Relaxed structures: Pnma Ca2Sn(001) on P-4m2 Si3Ge(110) [diamond structure (100)]

3 cells of Ca2Sn(001) on 4 of Si3Ge(110), with [100] along [1-1-1]; the film is strained by +2.6% and −1.9% in the plane and −0.4% along its normal. The learned potential PET-MAD placed the film on the substrate, for up to three pairs of terminations. DFT then relaxed up to 6 Å on each side of the interface, with the rest of the substrate held and the rest of the film rigid, and the same atoms of each slab alone.

The interface (60 Ca, 36 Ge, 16 H, 108 Si and 30 Sn atoms), relaxed in r2SCAN+rVV10:
250
Lattice="5.4703 5.496 0 -10.9406 10.9919 0 0 0 61.44" pbc="T T F"
H -0.571 2.248 6.598
H -2.29 6.045 6.603
H 3.181 6.045 6.603
H -6.041 7.744 6.598
H -0.571 7.744 6.598
H -7.76 11.541 6.603
H -2.29 11.541 6.603
H -6.041 13.24 6.598
Si -1.432 6.9 7.471
Si 4.038 6.9 7.471
Si -6.902 12.396 7.471
Si -1.432 12.396 7.471
H -4.695 4.768 7.85
H 0.775 4.767 7.85
H -10.165 10.264 7.85
H -4.695 10.264 7.85
H -3.507 3.562 7.984
H 1.963 3.562 7.984
H -8.977 9.058 7.984
H -3.507 9.058 7.984
Ge -0.071 0.074 8.832
Ge -5.541 5.57 8.832
Ge -0.071 5.57 8.832
Ge -5.541 11.066 8.832
Si -2.695 2.713 8.89
Si -8.165 8.209 8.89
Si -2.695 8.209 8.89
Si -8.165 13.705 8.89
Si 1.348 1.402 10.204
Si -1.345 4.102 10.205
Si -4.122 6.898 10.204
Si 1.348 6.898 10.204
Si -6.815 9.598 10.205
Si -1.345 9.598 10.205
Si -4.122 12.394 10.204
Si -6.815 15.094 10.205
Si 0.007 2.755 11.584
Ge -2.741 5.493 11.568
Ge 2.729 5.493 11.568
Si -5.463 8.251 11.584
Si 0.007 8.251 11.584
Ge -8.211 10.989 11.568
Ge -2.741 10.989 11.568
Si -5.463 13.747 11.584
Si -1.372 1.408 12.939
Si 1.374 4.09 12.949
Si -6.842 6.904 12.939
Si -1.372 6.904 12.939
Si -4.097 9.586 12.949
Si 1.374 9.586 12.949
Si -6.842 12.4 12.939
Si -4.097 15.082 12.949
Ge 0 0 14.312
Si -2.735 2.748 14.312
Si 2.735 2.748 14.312
Ge -5.47 5.496 14.312
Ge 0 5.496 14.312
Si -8.205 8.244 14.312
Si -2.735 8.244 14.312
Ge -5.47 10.992 14.312
Si 1.368 1.401 15.68
Si -1.368 4.095 15.68
Si -4.103 6.897 15.68
Si 1.368 6.897 15.68
Si -6.838 9.591 15.68
Si -1.368 9.591 15.68
Si -4.103 12.393 15.68
Si -6.838 15.087 15.68
Si 0 2.748 17.048
Ge -2.735 5.496 17.048
Ge 2.735 5.496 17.048
Si -5.47 8.244 17.048
Si 0 8.244 17.048
Ge -8.205 10.992 17.048
Ge -2.735 10.992 17.048
Si -5.47 13.74 17.048
Si -1.368 1.401 18.415
Si 1.368 4.095 18.415
Si -6.838 6.897 18.415
Si -1.368 6.897 18.415
Si -4.103 9.591 18.415
Si 1.368 9.591 18.415
Si -6.838 12.393 18.415
Si -4.103 15.087 18.415
Ge 0 0 19.783
Si -2.735 2.748 19.783
Si 2.735 2.748 19.783
Ge -5.47 5.496 19.783
Ge 0 5.496 19.783
Si -8.205 8.244 19.783
Si -2.735 8.244 19.783
Ge -5.47 10.992 19.783
Si 1.368 1.401 21.15
Si -1.368 4.095 21.15
Si -4.103 6.897 21.15
Si 1.368 6.897 21.15
Si -6.838 9.591 21.15
Si -1.368 9.591 21.15
Si -4.103 12.393 21.15
Si -6.838 15.087 21.15
Si 0 2.748 22.518
Ge -2.735 5.496 22.518
Ge 2.735 5.496 22.518
Si -5.47 8.244 22.518
Si 0 8.244 22.518
Ge -8.205 10.992 22.518
Ge -2.735 10.992 22.518
Si -5.47 13.74 22.518
Si -1.368 1.401 23.886
Si 1.368 4.095 23.886
Si -6.838 6.897 23.886
Si -1.368 6.897 23.886
Si -4.103 9.591 23.886
Si 1.368 9.591 23.886
Si -6.838 12.393 23.886
Si -4.103 15.087 23.886
Ge 0 0 25.253
Si -2.735 2.748 25.253
Si 2.735 2.748 25.253
Ge -5.47 5.496 25.253
Ge 0 5.496 25.253
Si -8.205 8.244 25.253
Si -2.735 8.244 25.253
Ge -5.47 10.992 25.253
Si -1.345 4.081 26.632
Si 4.048 4.122 26.578
Si -6.853 9.613 26.645
Si -1.341 9.583 26.606
Si -4.107 12.376 26.573
Si -4.112 6.909 26.674
Si 1.361 6.916 26.665
Si -9.543 12.379 26.66
Si -5.596 13.65 27.815
Ge -2.721 10.987 27.923
Si 0.033 2.743 28.017
Ge -2.694 5.497 28.006
Ge 2.714 5.47 28.032
Si -5.477 8.323 28.057
Si -0.015 8.29 28.053
Ge -8.179 10.989 28.099
Si -4.205 14.899 29.149
Si -1.451 12.426 29.349
Si -1.273 1.323 29.373
Si -4.032 4.108 29.425
Si -1.44 6.974 29.42
Si -4.074 9.729 29.417
Si 1.33 4.102 29.491
Si -6.768 12.445 29.461
Si -3.28 13.318 30.625
Si 2.805 8.156 30.731
Ge -0.085 10.984 30.707
Ge -5.596 16.055 30.659
Ge 0.234 5.947 30.809
Si -2.893 8.262 30.835
Si 2.735 2.756 30.853
Ge -4.97 11.499 30.871
Si -0.648 3.703 31.361
Ca -5.963 8.694 31.795
Si -0.847 9.026 31.854
Si -8.784 9.854 32.017
Ca -2.853 5.597 32.298
Si 3.755 4.332 32.361
Ca 0.636 1.417 32.788
Ca -6.825 12.096 33.16
Sn -2.351 2.51 33.309
Sn -0.639 11.343 33.349
Ca 0.847 5.194 33.5
Ca -3.041 8.934 33.746
Sn -5.06 14.655 33.861
Ca 0.48 8.827 34.82
Ca -3.163 12.488 34.803
Ca 3.829 5.386 35.136
Sn -5.458 10.109 35.339
Sn 1.893 2.797 35.389
Sn -1.684 6.589 35.391
Ca -1.386 3.43 36.156
Ca -5.007 6.91 36.184
Ca -8.819 10.605 36.173
Ca -6.078 13.311 37.077
Ca 1.146 6.049 37.391
Ca -2.41 9.653 37.352
Sn 4.501 5.623 38.09
Sn 0.854 9.287 38.09
Sn -2.793 12.951 38.09
Ca 1.294 2.398 38.398
Ca -2.352 6.062 38.398
Ca -5.999 9.726 38.398
Ca -2.299 2.458 39.772
Ca -5.946 6.122 39.772
Ca -9.593 9.786 39.772
Sn -0.034 4.729 40.077
Sn -3.681 8.393 40.077
Sn -7.328 12.057 40.077
Ca 3.258 4.375 40.859
Ca -0.389 8.039 40.859
Ca -4.036 11.703 40.859
Ca 0.519 1.628 42.059
Ca -3.128 5.292 42.059
Ca -6.775 8.956 42.059
Sn 2.699 7.476 42.838
Sn -0.948 11.14 42.838
Sn -4.595 14.804 42.838
Ca 0.435 5.202 43.144
Ca -3.212 8.866 43.144
Ca -6.859 12.53 43.144
Ca 4.027 5.143 44.521
Ca 0.38 8.807 44.521
Ca -3.266 12.47 44.521
Sn 1.762 2.874 44.827
Sn -1.885 6.538 44.827
Sn -5.532 10.202 44.827
Ca -1.527 3.23 45.607
Ca -5.173 6.894 45.607
Ca -8.82 10.558 45.607
Ca 1.212 5.976 46.804
Ca -2.435 9.64 46.804
Ca -6.082 13.304 46.804
Sn 4.501 5.623 47.585
Sn 0.854 9.287 47.585
Sn -2.793 12.951 47.585
Ca 1.294 2.398 47.894
Ca -2.352 6.062 47.894
Ca -5.999 9.726 47.894
Ca -2.299 2.458 49.268
Ca -5.946 6.122 49.268
Ca -9.593 9.786 49.268
Sn -0.034 4.729 49.573
Sn -3.681 8.393 49.573
Sn -7.328 12.057 49.573
Ca 3.233 4.351 50.384
Ca -0.414 8.015 50.384
Ca -4.061 11.679 50.384
Ca 0.5 1.603 51.532
Ca -3.147 5.267 51.532
Ca -6.793 8.931 51.532
Sn 2.705 7.477 52.371
Sn -0.942 11.141 52.371
Sn -4.589 14.805 52.371
Ca 0.495 5.26 52.632
Ca -3.152 8.924 52.632
Ca -6.799 12.588 52.632
Ca 3.911 5.029 54.094
Ca 0.264 8.693 54.094
Ca -3.383 12.357 54.094
Sn 1.696 2.801 54.22
Sn -1.951 6.465 54.22
Sn -5.598 10.129 54.22
Ca -1.295 3.466 54.849
Ca -4.942 7.13 54.849
Ca -8.589 10.794 54.849

The strained slab of Pnma Ca2Sn(001) alone (60 Ca and 30 Sn atoms), relaxed in r2SCAN+rVV10:
90
Lattice="5.4703 5.496 0 -10.9406 10.9919 0 0 0 35.84" pbc="T T F"
Ca 0.251 1.389 6.9
Ca -3.396 5.053 6.9
Ca -7.043 8.717 6.9
Sn 2.743 7.563 7.513
Sn -0.904 11.227 7.513
Sn -4.55 14.891 7.513
Ca 0.512 5.317 7.679
Ca -3.135 8.981 7.679
Ca -6.782 12.645 7.679
Ca 3.947 5.107 9.132
Ca 0.3 8.771 9.132
Ca -3.347 12.435 9.132
Sn 1.724 2.871 9.369
Sn -1.923 6.535 9.369
Sn -5.569 10.199 9.369
Ca -1.534 3.265 10.223
Ca -5.181 6.929 10.223
Ca -8.827 10.593 10.223
Ca 1.206 6.018 11.4
Ca -2.441 9.682 11.4
Ca -6.088 13.346 11.4
Sn 4.475 5.638 12.177
Sn 0.829 9.302 12.177
Sn -2.818 12.966 12.177
Ca 1.269 2.413 12.486
Ca -2.378 6.077 12.486
Ca -6.024 9.741 12.486
Ca -2.324 2.473 13.86
Ca -5.971 6.137 13.86
Ca -9.618 9.801 13.86
Sn -0.06 4.744 14.164
Sn -3.707 8.408 14.164
Sn -7.353 12.072 14.164
Ca 3.233 4.39 14.947
Ca -0.414 8.054 14.947
Ca -4.061 11.718 14.947
Ca 0.494 1.643 16.146
Ca -3.153 5.307 16.146
Ca -6.8 8.97 16.146
Sn 2.674 7.491 16.925
Sn -0.973 11.155 16.925
Sn -4.62 14.819 16.925
Ca 0.41 5.217 17.231
Ca -3.237 8.881 17.231
Ca -6.884 12.545 17.231
Ca 4.002 5.158 18.608
Ca 0.355 8.822 18.608
Ca -3.292 12.486 18.608
Sn 1.737 2.889 18.914
Sn -1.91 6.553 18.914
Sn -5.557 10.217 18.914
Ca -1.552 3.245 19.695
Ca -5.199 6.909 19.695
Ca -8.845 10.573 19.695
Ca 1.187 5.991 20.892
Ca -2.46 9.655 20.892
Ca -6.107 13.319 20.892
Sn 4.475 5.638 21.672
Sn 0.829 9.302 21.672
Sn -2.818 12.966 21.672
Ca 1.269 2.413 21.981
Ca -2.378 6.077 21.981
Ca -6.024 9.741 21.981
Ca -2.324 2.473 23.355
Ca -5.971 6.137 23.355
Ca -9.618 9.801 23.355
Sn -0.06 4.744 23.66
Sn -3.707 8.408 23.66
Sn -7.353 12.072 23.66
Ca 3.208 4.366 24.471
Ca -0.439 8.03 24.471
Ca -4.086 11.694 24.471
Ca 0.475 1.618 25.619
Ca -3.172 5.282 25.619
Ca -6.819 8.946 25.619
Sn 2.679 7.492 26.458
Sn -0.967 11.156 26.458
Sn -4.614 14.82 26.458
Ca 0.469 5.275 26.72
Ca -3.177 8.939 26.72
Ca -6.824 12.603 26.72
Ca 3.886 5.044 28.181
Ca 0.239 8.708 28.181
Ca -3.408 12.372 28.181
Sn 1.671 2.816 28.307
Sn -1.976 6.48 28.307
Sn -5.623 10.144 28.307
Ca -1.321 3.481 28.936
Ca -4.968 7.145 28.936
Ca -8.614 10.809 28.936
